Relaxed structures from a DFT study of an adlayer of vtms on Al-terminated θ-CuAl2(001)

They can include metastable forms and reference structures, such as a clean host or a free molecule. Learned potentials proposed many of the starting structures, and made any amorphous part.

A slab (Al64C20Cu24H48Si4), relaxed in rev-vdW-DF2 with the first 48 atoms held:
160
Lattice="12.0884 0 0 0 12.0884 0 0 0 27.5" pbc="T T F"
Al 3.979 0.957 6
Al 10.023 0.957 6
Al 0.957 2.065 6
Al 7.001 2.065 6
Al 5.088 3.979 6
Al 11.132 3.979 6
Al 2.065 5.088 6
Al 8.11 5.088 6
Al 3.979 7.001 6
Al 10.023 7.001 6
Al 0.957 8.11 6
Al 7.001 8.11 6
Al 5.088 10.023 6
Al 11.132 10.023 6
Al 2.065 11.132 6
Al 8.11 11.132 6
Cu 0 0 7.218
Cu 6.044 0 7.218
Cu 3.022 3.022 7.218
Cu 9.066 3.022 7.218
Cu 0 6.044 7.218
Cu 6.044 6.044 7.218
Cu 3.022 9.066 7.218
Cu 9.066 9.066 7.218
Al 2.065 0.957 8.435
Al 8.11 0.957 8.435
Al 5.088 2.065 8.435
Al 11.132 2.065 8.435
Al 0.957 3.979 8.435
Al 7.001 3.979 8.435
Al 3.979 5.088 8.435
Al 10.023 5.088 8.435
Al 2.065 7.001 8.435
Al 8.11 7.001 8.435
Al 5.088 8.11 8.435
Al 11.132 8.11 8.435
Al 0.957 10.023 8.435
Al 7.001 10.023 8.435
Al 3.979 11.132 8.435
Al 10.023 11.132 8.435
Cu 0 0 9.653
Cu 6.044 0 9.653
Cu 3.022 3.022 9.653
Cu 9.066 3.022 9.653
Cu 0 6.044 9.653
Cu 6.044 6.044 9.653
Cu 3.022 9.066 9.653
Cu 9.066 9.066 9.653
Al 9.974 0.906 10.821
Al 4.012 0.967 10.824
Al 0.928 2.103 10.776
Al 5.136 3.928 10.821
Al 11.098 3.989 10.824
Al 2.095 5.125 10.776
Al 9.974 6.95 10.821
Al 4.013 7.011 10.824
Al 0.928 8.147 10.776
Al 5.136 9.972 10.821
Al 11.098 10.033 10.824
Al 2.095 11.169 10.776
Al 7.004 2.044 10.863
Al 8.107 5.066 10.863
Al 7.004 8.088 10.863
Al 8.107 11.11 10.863
Cu 3.072 2.963 12.119
Cu 9.079 2.995 12.116
Cu 6.031 6.017 12.116
Cu 12.039 5.985 12.119
Cu 3.072 9.007 12.119
Cu 9.079 9.039 12.116
Cu 12.039 12.029 12.119
Cu 6.031 12.061 12.116
Al 11.264 2.051 13.004
Al 3.847 5.073 13.004
Al 11.264 8.095 13.004
Al 3.847 11.117 13.004
Al 8.169 0.835 13.075
Al 1.981 0.921 13.078
Al 1.041 3.943 13.078
Al 6.942 3.857 13.074
Al 8.169 6.879 13.075
Al 1.981 6.965 13.078
Al 6.942 9.901 13.074
Al 1.041 9.988 13.078
Al 4.626 1.563 13.507
Al 10.485 4.586 13.507
Al 4.626 7.608 13.507
Al 10.485 10.63 13.507
C 8.916 0.483 14.924
C 6.196 3.505 14.924
C 8.917 6.528 14.924
C 6.196 9.549 14.924
H 9.618 1.328 15.087
H 5.493 4.35 15.088
H 9.62 7.373 15.086
H 5.493 10.394 15.087
C 5.487 2.156 15.201
C 9.624 5.179 15.201
C 5.487 8.2 15.201
C 9.624 11.223 15.2
H 6.25 1.366 15.344
H 8.861 4.389 15.343
H 6.25 7.41 15.343
H 8.861 10.433 15.343
H 8.096 0.653 15.651
H 7.016 3.674 15.65
H 8.098 6.698 15.651
H 7.015 9.718 15.65
H 0.022 0.996 15.924
H 3.002 4.02 15.924
H 0.024 7.04 15.925
H 3.002 10.064 15.924
H 2.139 2.467 15.968
H 0.885 5.485 15.968
H 2.14 8.51 15.968
H 0.885 11.531 15.967
C 0.172 0.081 16.516
H 11.733 2.968 16.505
C 2.853 3.105 16.517
H 3.378 5.992 16.509
C 0.172 6.123 16.517
H 11.736 9.014 16.502
C 2.853 9.148 16.517
H 3.376 12.037 16.508
Si 4.466 2.164 16.782
Si 10.646 5.185 16.782
Si 4.466 8.209 16.782
Si 10.646 11.229 16.781
C 4.034 0.402 17.263
H 10.172 2.797 17.345
C 11.075 3.421 17.26
H 4.938 5.821 17.349
C 4.036 6.446 17.264
H 10.175 8.84 17.341
C 11.077 9.465 17.258
H 4.936 11.865 17.348
H 0.646 0.372 17.467
H 2.378 3.396 17.467
H 0.647 6.414 17.468
H 2.378 9.439 17.467
H 9.241 0.895 17.93
H 5.875 3.919 17.927
H 9.242 6.942 17.93
H 5.874 9.965 17.926
H 3.505 0.362 18.229
C 5.493 2.918 18.175
H 11.603 3.379 18.227
C 9.62 5.939 18.175
H 3.507 6.406 18.23
C 5.494 8.963 18.174
H 11.605 9.422 18.225
C 9.62 11.981 18.176
H 6.363 2.273 18.387
H 8.749 5.297 18.387
H 6.364 8.32 18.387
H 8.75 11.338 18.387
H 4.907 3.004 19.103
H 10.208 6.022 19.103
H 4.907 9.049 19.102
H 10.208 12.064 19.103

A slab (Al64C20Cu24H48Si4), relaxed in rev-vdW-DF2 with the first 48 atoms held:
160
Lattice="12.0884 0 0 0 12.0884 0 0 0 27.5" pbc="T T F"
Al 3.979 0.957 6
Al 10.023 0.957 6
Al 0.957 2.065 6
Al 7.001 2.065 6
Al 5.088 3.979 6
Al 11.132 3.979 6
Al 2.065 5.088 6
Al 8.11 5.088 6
Al 3.979 7.001 6
Al 10.023 7.001 6
Al 0.957 8.11 6
Al 7.001 8.11 6
Al 5.088 10.023 6
Al 11.132 10.023 6
Al 2.065 11.132 6
Al 8.11 11.132 6
Cu 0 0 7.218
Cu 6.044 0 7.218
Cu 3.022 3.022 7.218
Cu 9.066 3.022 7.218
Cu 0 6.044 7.218
Cu 6.044 6.044 7.218
Cu 3.022 9.066 7.218
Cu 9.066 9.066 7.218
Al 2.065 0.957 8.435
Al 8.11 0.957 8.435
Al 5.088 2.065 8.435
Al 11.132 2.065 8.435
Al 0.957 3.979 8.435
Al 7.001 3.979 8.435
Al 3.979 5.088 8.435
Al 10.023 5.088 8.435
Al 2.065 7.001 8.435
Al 8.11 7.001 8.435
Al 5.088 8.11 8.435
Al 11.132 8.11 8.435
Al 0.957 10.023 8.435
Al 7.001 10.023 8.435
Al 3.979 11.132 8.435
Al 10.023 11.132 8.435
Cu 0 0 9.653
Cu 6.044 0 9.653
Cu 3.022 3.022 9.653
Cu 9.066 3.022 9.653
Cu 0 6.044 9.653
Cu 6.044 6.044 9.653
Cu 3.022 9.066 9.653
Cu 9.066 9.066 9.653
Al 3.979 0.952 10.776
Al 10.023 0.976 10.814
Al 0.924 2.132 10.824
Al 6.978 2.098 10.822
Al 5.139 3.956 10.819
Al 2.067 5.089 10.817
Al 8.102 5.08 10.845
Al 3.984 7.012 10.805
Al 10.033 7.005 10.841
Al 0.935 8.142 10.846
Al 6.983 8.149 10.842
Al 5.129 9.991 10.839
Al 11.179 10.002 10.846
Al 2.063 11.13 10.82
Al 8.119 11.127 10.823
Al 11.143 3.959 10.858
Cu 0.051 0.041 12.096
Cu 6.098 0 12.077
Cu 3.058 3.083 12.09
Cu 0.042 6.022 12.131
Cu 6.097 6.05 12.093
Cu 3.023 9.121 12.146
Cu 9.025 3.083 12.155
Cu 9.083 9.117 12.154
Al 2.174 1.011 12.995
Al 8.192 0.985 13.035
Al 4.019 5.183 13.015
Al 2.165 7.016 13.031
Al 8.199 7.034 13.045
Al 4.02 11.242 13.019
Al 10.056 11.242 13.037
Al 5.028 1.988 13.113
Al 10.041 5.182 13.076
Al 11.166 8.124 13.127
Al 11.074 2.011 13.161
Al 5.026 8.042 13.158
Al 1.385 4.38 13.454
Al 1.409 10.518 13.465
Al 7.406 10.453 13.457
Al 7.386 4.428 13.554
C 5.71 2.453 14.937
C 5.82 8.513 14.949
C 11.996 8.575 14.922
C 11.628 2.684 14.978
H 0.734 7.842 15.035
H 1.724 2.598 15.115
C 0.92 3.369 15.126
H 5.46 4.615 15.097
H 6.599 7.74 15.109
C 6.433 9.923 15.13
C 0.459 10.002 15.141
H 11.707 10.735 15.138
H 6.476 1.686 15.168
C 6.288 3.871 15.17
H 5.617 10.681 15.165
H 10.829 3.396 15.251
H 4.873 2.244 15.636
H 11.518 1.837 15.687
H 5.056 8.304 15.723
H 11.261 8.286 15.695
H 11.578 6.025 16.019
H 2.929 5.91 16.113
H 8.776 8.099 16.123
H 3.276 11.72 16.123
H 8.638 0.086 16.225
H 3.091 8.556 16.259
H 9.731 9.585 16.292
H 1.828 0.61 16.45
H 9.363 4.1 16.468
H 3.609 4.325 16.538
H 8.814 2.414 16.606
C 8.902 9.009 16.73
Si 1.133 4.273 16.77
C 2.843 5.067 16.815
H 7.57 6.473 16.819
Si 7.362 10.095 16.763
Si 1.344 10.255 16.792
C 2.401 11.819 16.787
Si 6.943 4.056 16.938
H 7.104 0.487 17.037
C 8.707 3.422 17.034
C 11.873 5.576 16.981
C 7.944 11.866 17.025
C 2.452 8.774 17.13
H 1.863 7.871 17.343
H 10.973 5.14 17.437
H 5.891 6.276 17.375
C 6.91 5.863 17.452
H 0.122 6.393 17.638
H 9.208 8.698 17.741
H 3.087 5.442 17.823
H 2.771 12.032 17.804
H 5.806 2.022 17.927
H 3.113 8.957 17.992
H 11.501 11.279 18.014
H 8.476 11.964 17.985
H 9.074 3.387 18.072
H 5.864 8.599 18.123
H 1.86 2.371 18.238
H 0.083 2.466 18.158
C 1.006 3.065 18.213
C 5.881 3.092 18.169
H 4.86 3.494 18.238
C 6.229 9.634 18.197
H 5.354 10.303 18.227
C 0.078 10.416 18.182
H 11.537 9.517 18.259
H 7.246 5.986 18.494
H 6.335 3.171 19.171
H 0.99 3.611 19.17
H 6.761 9.734 19.157
H 0.577 10.562 19.153

A slab (Al64C25Cu24H60Si5), relaxed in rev-vdW-DF2 with the first 48 atoms held:
178
Lattice="12.0884 0 0 0 12.0884 0 0 0 27.5" pbc="T T F"
Al 3.979 0.957 6
Al 10.023 0.957 6
Al 0.957 2.065 6
Al 7.001 2.065 6
Al 5.088 3.979 6
Al 11.132 3.979 6
Al 2.065 5.088 6
Al 8.11 5.088 6
Al 3.979 7.001 6
Al 10.023 7.001 6
Al 0.957 8.11 6
Al 7.001 8.11 6
Al 5.088 10.023 6
Al 11.132 10.023 6
Al 2.065 11.132 6
Al 8.11 11.132 6
Cu 0 0 7.218
Cu 6.044 0 7.218
Cu 3.022 3.022 7.218
Cu 9.066 3.022 7.218
Cu 0 6.044 7.218
Cu 6.044 6.044 7.218
Cu 3.022 9.066 7.218
Cu 9.066 9.066 7.218
Al 2.065 0.957 8.435
Al 8.11 0.957 8.435
Al 5.088 2.065 8.435
Al 11.132 2.065 8.435
Al 0.957 3.979 8.435
Al 7.001 3.979 8.435
Al 3.979 5.088 8.435
Al 10.023 5.088 8.435
Al 2.065 7.001 8.435
Al 8.11 7.001 8.435
Al 5.088 8.11 8.435
Al 11.132 8.11 8.435
Al 0.957 10.023 8.435
Al 7.001 10.023 8.435
Al 3.979 11.132 8.435
Al 10.023 11.132 8.435
Cu 0 0 9.653
Cu 6.044 0 9.653
Cu 3.022 3.022 9.653
Cu 9.066 3.022 9.653
Cu 0 6.044 9.653
Cu 6.044 6.044 9.653
Cu 3.022 9.066 9.653
Cu 9.066 9.066 9.653
Al 10.007 0.917 10.741
Al 7.002 8.157 10.728
Al 4.007 0.948 10.813
Al 0.928 2.066 10.819
Al 5.095 3.957 10.824
Al 11.082 3.998 10.827
Al 2.075 5.119 10.837
Al 3.977 7.028 10.843
Al 0.984 8.092 10.82
Al 2.089 11.108 10.812
Al 8.092 11.111 10.821
Al 6.974 2.055 10.863
Al 8.156 5.128 10.853
Al 10.008 7.018 10.866
Al 11.169 10.046 10.864
Al 5.077 10.061 10.859
Cu 6.099 6.074 12.043
Cu 9.026 3 12.096
Cu 0.044 12.038 12.115
Cu 3.035 2.982 12.152
Cu 12.024 6.001 12.169
Cu 3.064 9.087 12.2
Cu 9.132 9.181 12.154
Cu 6.055 12.061 12.153
Al 5.362 8.252 12.946
Al 2.257 0.668 12.999
Al 8.366 0.743 12.989
Al 0.831 3.815 13.001
Al 6.902 3.912 12.994
Al 3.91 5.204 12.955
Al 11.248 8.279 12.983
Al 11.05 1.901 13.152
Al 8.075 7.162 13.158
Al 7.282 10.199 13.449
Al 4.67 1.558 13.543
Al 10.26 4.586 13.539
Al 1.62 7.384 13.468
Al 1.155 10.165 13.459
Al 4.36 10.769 13.786
Al 10.346 11.18 13.797
C 6.21 3.581 14.838
C 3.586 5.796 14.834
H 5.481 4.382 15.022
C 8.547 6.48 14.992
H 6.406 1.455 15.227
C 5.593 2.214 15.194
H 4.57 6.133 15.194
C 2.496 6.832 15.181
H 3.409 4.834 15.34
C 9.663 5.429 15.275
H 7.564 6.093 15.308
C 0.68 10.701 15.345
H 1.611 4.055 15.388
C 6.857 10.589 15.376
H 7.059 3.829 15.495
H 10.59 5.987 15.475
H 2.983 7.78 15.478
H 1.059 11.726 15.504
H 8.712 7.389 15.607
H 10.912 9.598 15.637
C 5.332 10.715 15.629
C 11.236 10.656 15.56
H 7.373 11.522 15.648
H 11.55 7.614 15.688
H 5.642 7.68 15.716
H 10.014 2.248 15.948
H 8.249 2.334 15.893
H 12.007 4.308 15.852
H 5.125 11.753 15.938
H 7.33 9.788 15.972
H 1.213 10.06 16.061
C 0.954 4.446 16.188
H 2.43 1.758 16.415
H 3.236 0.186 16.535
C 9.125 2.597 16.499
H 11.888 1.519 16.581
Si 1.382 6.256 16.585
C 12.009 7.432 16.672
C 5.631 7.911 16.794
Si 4.814 2.159 16.929
Si 9.306 4.432 16.878
C 3.199 1.193 16.967
H 0.311 8.397 17.02
H 2.489 9.009 16.996
H 1.107 3.781 17.051
H 6.9 5.28 17.138
H 6.671 7.838 17.146
Si 4.944 9.633 17.134
H 8.513 12.041 17.15
H 3.349 4.158 17.271
H 5.053 7.13 17.31
Si 10.942 11.358 17.299
H 9.075 2.022 17.433
H 5.049 4.639 17.438
H 11.219 7.129 17.373
C 11.807 0.933 17.509
C 4.33 3.834 17.632
C 3.147 9.568 17.671
H 6.516 0.524 17.835
C 7.791 5.139 17.757
H 8.734 10.39 17.764
H 2.74 10.581 17.791
C 9.137 11.414 17.793
H 0.738 0.76 17.876
H 2.855 1.104 18.011
C 6.076 1.478 18.147
H 11.493 3.967 18.136
H 8.056 6.123 18.181
H 11.285 1.549 18.256
H 6.895 2.204 18.265
C 10.558 4.509 18.301
C 2.136 6.312 18.326
H 3.234 6.303 18.336
H 0.664 10.043 18.527
H 7.521 4.483 18.6
H 10.799 5.535 18.614
H 6.843 10.451 18.633
H 4.249 3.722 18.727
H 3.109 9.077 18.656
C 5.782 10.195 18.731
C 11.686 10.268 18.657
H 1.8 7.219 18.848
H 11.141 9.32 18.776
H 9.041 11.78 18.828
H 1.794 5.444 18.912
H 5.616 1.334 19.138
H 10.051 4.029 19.156
H 5.263 11.05 19.187
H 5.706 9.351 19.438
H 11.584 10.824 19.605

A slab (Al64C25Cu24H60Si5), relaxed in rev-vdW-DF2 with the first 48 atoms held:
178
Lattice="12.0884 0 0 0 12.0884 0 0 0 27.5" pbc="T T F"
Al 3.979 0.957 6
Al 10.023 0.957 6
Al 0.957 2.065 6
Al 7.001 2.065 6
Al 5.088 3.979 6
Al 11.132 3.979 6
Al 2.065 5.088 6
Al 8.11 5.088 6
Al 3.979 7.001 6
Al 10.023 7.001 6
Al 0.957 8.11 6
Al 7.001 8.11 6
Al 5.088 10.023 6
Al 11.132 10.023 6
Al 2.065 11.132 6
Al 8.11 11.132 6
Cu 0 0 7.218
Cu 6.044 0 7.218
Cu 3.022 3.022 7.218
Cu 9.066 3.022 7.218
Cu 0 6.044 7.218
Cu 6.044 6.044 7.218
Cu 3.022 9.066 7.218
Cu 9.066 9.066 7.218
Al 2.065 0.957 8.435
Al 8.11 0.957 8.435
Al 5.088 2.065 8.435
Al 11.132 2.065 8.435
Al 0.957 3.979 8.435
Al 7.001 3.979 8.435
Al 3.979 5.088 8.435
Al 10.023 5.088 8.435
Al 2.065 7.001 8.435
Al 8.11 7.001 8.435
Al 5.088 8.11 8.435
Al 11.132 8.11 8.435
Al 0.957 10.023 8.435
Al 7.001 10.023 8.435
Al 3.979 11.132 8.435
Al 10.023 11.132 8.435
Cu 0 0 9.653
Cu 6.044 0 9.653
Cu 3.022 3.022 9.653
Cu 9.066 3.022 9.653
Cu 0 6.044 9.653
Cu 6.044 6.044 9.653
Cu 3.022 9.066 9.653
Cu 9.066 9.066 9.653
Al 10.007 0.922 10.736
Al 6.988 8.17 10.712
Al 4.003 0.934 10.796
Al 0.924 2.072 10.823
Al 5.096 3.944 10.803
Al 2.074 5.111 10.844
Al 8.151 5.133 10.841
Al 2.078 11.091 10.807
Al 8.106 11.115 10.806
Al 6.985 2.06 10.854
Al 11.078 4.02 10.858
Al 3.967 7.028 10.851
Al 10.025 7.014 10.862
Al 1.002 8.072 10.851
Al 11.185 10.03 10.863
Al 5.063 10.063 10.852
Cu 6.072 6.073 12.035
Cu 3.035 2.956 12.149
Cu 9.045 3.055 12.123
Cu 9.137 9.159 12.136
Cu 0.05 12.042 12.098
Cu 6.062 12.054 12.141
Cu 12.037 6.007 12.202
Cu 3.055 9.101 12.235
Al 8.345 0.784 12.944
Al 5.389 8.275 12.929
Al 2.287 0.623 12.981
Al 0.845 3.82 13.022
Al 6.867 3.906 12.974
Al 3.936 5.162 12.954
Al 11.254 8.271 13.016
Al 11.063 1.917 13.128
Al 8.111 7.089 13.057
Al 7.342 10.253 13.449
Al 4.689 1.562 13.52
Al 1.638 7.394 13.53
Al 1.123 10.185 13.548
Al 10.273 11.118 13.619
Al 10.294 4.579 13.7
Al 4.427 10.758 13.803
C 3.588 5.657 14.842
C 6.392 3.434 14.859
C 8.465 6.449 14.916
H 6.4 1.3 15.195
C 5.651 2.121 15.183
H 5.837 4.302 15.249
H 7.536 5.905 15.16
C 2.583 6.774 15.199
H 7.383 3.46 15.345
H 3.289 4.685 15.267
H 4.577 5.868 15.275
H 10.58 6.308 15.344
C 0.533 10.933 15.347
C 9.707 5.623 15.364
H 3.145 7.694 15.443
C 6.947 10.477 15.407
H 0.859 11.988 15.363
H 1.478 4.095 15.478
H 8.404 7.397 15.49
C 11.085 10.845 15.464
H 5.507 7.596 15.574
C 5.427 10.657 15.641
H 10.806 9.802 15.721
H 7.519 11.319 15.828
H 8.52 1.085 15.89
H 10.015 2.051 15.893
H 7.343 9.562 15.888
H 11.928 4.523 15.999
H 5.247 11.693 15.97
H 11.646 7.79 16.05
H 2.461 1.741 16.199
H 1.032 10.446 16.195
H 3.185 0.128 16.308
C 0.894 4.547 16.3
C 9.427 1.316 16.471
H 2.504 9.307 16.644
Si 1.522 6.302 16.68
C 5.552 7.798 16.657
C 3.162 1.117 16.782
Si 4.814 2.019 16.888
C 0.172 7.581 16.938
Si 10.462 11.891 16.93
H 6.601 7.677 16.959
Si 4.958 9.535 17.085
H 1.002 3.869 17.16
H 3.401 4.047 17.21
H 6.919 5.074 17.168
H 4.967 7.024 17.174
H 0.642 8.528 17.24
Si 9.394 5.358 17.252
H 0.371 1.268 17.39
H 9.109 1.811 17.403
H 7.689 3.48 17.357
H 9.447 7.919 17.395
C 3.131 9.596 17.494
H 5.088 4.446 17.594
C 7.752 4.537 17.638
H 8.709 10.214 17.582
C 4.325 3.662 17.653
H 6.488 0.314 17.763
H 2.731 1.002 17.79
H 11.596 7.284 17.758
H 2.843 10.613 17.799
C 11.889 0.507 17.942
H 10.885 3.426 17.962
C 9.168 7.078 18.044
C 5.979 1.212 18.137
C 9.484 10.792 18.102
C 10.629 4.425 18.338
H 3.476 6.223 18.343
H 8.118 7.221 18.34
H 2.913 8.922 18.334
H 0.507 11.814 18.263
H 6.751 1.934 18.442
C 2.38 6.239 18.379
H 11.562 4.973 18.523
H 10.159 10.074 18.595
H 4.121 3.479 18.721
H 7.614 4.607 18.73
C 5.802 9.915 18.732
H 6.884 10.082 18.659
H 11.48 0.985 18.847
H 2.064 5.336 18.924
H 8.994 11.389 18.888
H 5.421 0.933 19.045
H 2.075 7.108 18.98
H 9.769 7.163 18.964
H 5.354 10.775 19.248
H 10.129 4.296 19.313
H 5.65 9.029 19.373

A slab (Al64C25Cu24H60Si5), relaxed in rev-vdW-DF2 with the first 48 atoms held:
178
Lattice="12.0884 0 0 0 12.0884 0 0 0 27.5" pbc="T T F"
Al 3.979 0.957 6
Al 10.023 0.957 6
Al 0.957 2.065 6
Al 7.001 2.065 6
Al 5.088 3.979 6
Al 11.132 3.979 6
Al 2.065 5.088 6
Al 8.11 5.088 6
Al 3.979 7.001 6
Al 10.023 7.001 6
Al 0.957 8.11 6
Al 7.001 8.11 6
Al 5.088 10.023 6
Al 11.132 10.023 6
Al 2.065 11.132 6
Al 8.11 11.132 6
Cu 0 0 7.218
Cu 6.044 0 7.218
Cu 3.022 3.022 7.218
Cu 9.066 3.022 7.218
Cu 0 6.044 7.218
Cu 6.044 6.044 7.218
Cu 3.022 9.066 7.218
Cu 9.066 9.066 7.218
Al 2.065 0.957 8.435
Al 8.11 0.957 8.435
Al 5.088 2.065 8.435
Al 11.132 2.065 8.435
Al 0.957 3.979 8.435
Al 7.001 3.979 8.435
Al 3.979 5.088 8.435
Al 10.023 5.088 8.435
Al 2.065 7.001 8.435
Al 8.11 7.001 8.435
Al 5.088 8.11 8.435
Al 11.132 8.11 8.435
Al 0.957 10.023 8.435
Al 7.001 10.023 8.435
Al 3.979 11.132 8.435
Al 10.023 11.132 8.435
Cu 0 0 9.653
Cu 6.044 0 9.653
Cu 3.022 3.022 9.653
Cu 9.066 3.022 9.653
Cu 0 6.044 9.653
Cu 6.044 6.044 9.653
Cu 3.022 9.066 9.653
Cu 9.066 9.066 9.653
Al 10.002 0.916 10.734
Al 6.997 8.159 10.73
Al 4.014 0.951 10.811
Al 0.94 2.067 10.821
Al 5.088 3.961 10.832
Al 11.078 3.998 10.843
Al 2.066 5.112 10.837
Al 8.141 5.118 10.846
Al 3.973 7.026 10.825
Al 10.007 7.003 10.831
Al 0.98 8.088 10.833
Al 2.099 11.108 10.796
Al 8.099 11.11 10.822
Al 6.978 2.061 10.868
Al 11.17 10.042 10.879
Al 5.071 10.061 10.86
Cu 6.082 6.073 12.048
Cu 9.031 3.025 12.125
Cu 9.115 9.153 12.135
Cu 0.058 12.046 12.105
Cu 6.066 12.06 12.138
Cu 3.054 2.974 12.162
Cu 12.002 5.978 12.179
Cu 3.059 9.065 12.205
Al 5.372 8.251 12.938
Al 2.293 0.64 12.991
Al 8.363 0.753 12.983
Al 0.848 3.808 13.007
Al 6.883 3.908 13.004
Al 3.879 5.252 12.951
Al 11.198 8.232 12.985
Al 11.064 1.896 13.121
Al 8.162 7.045 13.084
Al 1.127 10.141 13.391
Al 7.281 10.185 13.419
Al 4.717 1.54 13.55
Al 1.565 7.373 13.489
Al 10.316 4.527 13.665
Al 10.321 11.109 13.678
Al 4.396 10.759 13.782
C 6.173 3.576 14.847
C 3.414 5.741 14.837
H 5.405 4.348 14.995
C 8.559 6.394 14.952
C 5.613 2.19 15.226
H 3.082 4.755 15.201
H 7.571 5.973 15.211
C 2.401 6.846 15.216
H 6.456 1.471 15.29
H 4.386 5.917 15.32
C 0.627 10.524 15.298
C 6.92 10.652 15.338
C 9.697 5.414 15.383
H 5.037 7.697 15.432
H 7.005 3.878 15.505
H 1.355 4.13 15.517
H 8.633 7.336 15.535
H 2.946 7.775 15.471
C 11.181 10.644 15.469
H 7.414 11.615 15.544
H 10.6 6.025 15.551
C 5.4 10.741 15.619
H 1.138 11.456 15.596
H 10.753 9.651 15.708
H 10.68 1.871 15.856
H 11.507 7.785 15.933
H 1.035 9.729 15.937
H 0.304 1.394 15.967
H 2.408 2.059 15.956
H 7.436 9.905 15.971
H 5.154 11.763 15.955
H 8.589 2.441 16.058
H 2.962 0.414 16.333
H 11.882 4.392 16.279
C 0.868 4.545 16.415
H 6.515 7.733 16.401
C 5.424 7.854 16.45
C 11.433 1.396 16.505
C 2.963 1.455 16.692
Si 1.35 6.354 16.702
Si 4.708 2.134 16.904
C 11.977 7.532 16.896
C 8.525 2.921 17.047
Si 10.94 11.737 16.99
H 8.43 0.005 17.148
H 3.964 4.538 17.074
Si 9.245 4.669 17.112
H 5.024 7.065 17.102
H 2.512 9.511 17.064
Si 5.039 9.582 17.062
H 7.468 2.921 17.344
H 1.189 3.913 17.256
H 0.253 8.471 17.338
H 11.558 2.04 17.386
H 7.011 5.843 17.392
H 2.402 1.486 17.641
H 11.194 7.145 17.563
C 4.548 3.837 17.681
C 3.312 9.822 17.747
H 6.277 0.342 17.792
H 9.059 2.281 17.762
C 9.23 11.66 17.758
H 5.531 4.292 17.872
C 7.965 5.795 17.929
H 8.337 6.827 18.041
H 8.975 10.608 17.958
H 3.165 10.89 17.97
H 1.052 11.238 18.144
C 5.615 1.109 18.211
H 3.306 6.206 18.333
H 7.232 9.592 18.318
H 11.316 3.794 18.351
C 2.236 6.442 18.375
C 12.076 11.212 18.405
C 10.547 4.561 18.493
C 6.173 9.729 18.57
H 9.233 0.093 18.73
H 4.039 3.728 18.653
H 11.049 5.508 18.73
H 3.194 9.272 18.692
H 6.231 1.761 18.849
H 2.126 7.443 18.815
H 11.837 10.198 18.764
H 4.886 0.605 18.866
H 7.761 5.407 18.941
H 1.768 5.723 19.068
H 6.072 10.661 19.14
H 5.892 8.896 19.238
H 11.918 11.903 19.251
H 9.965 4.273 19.386
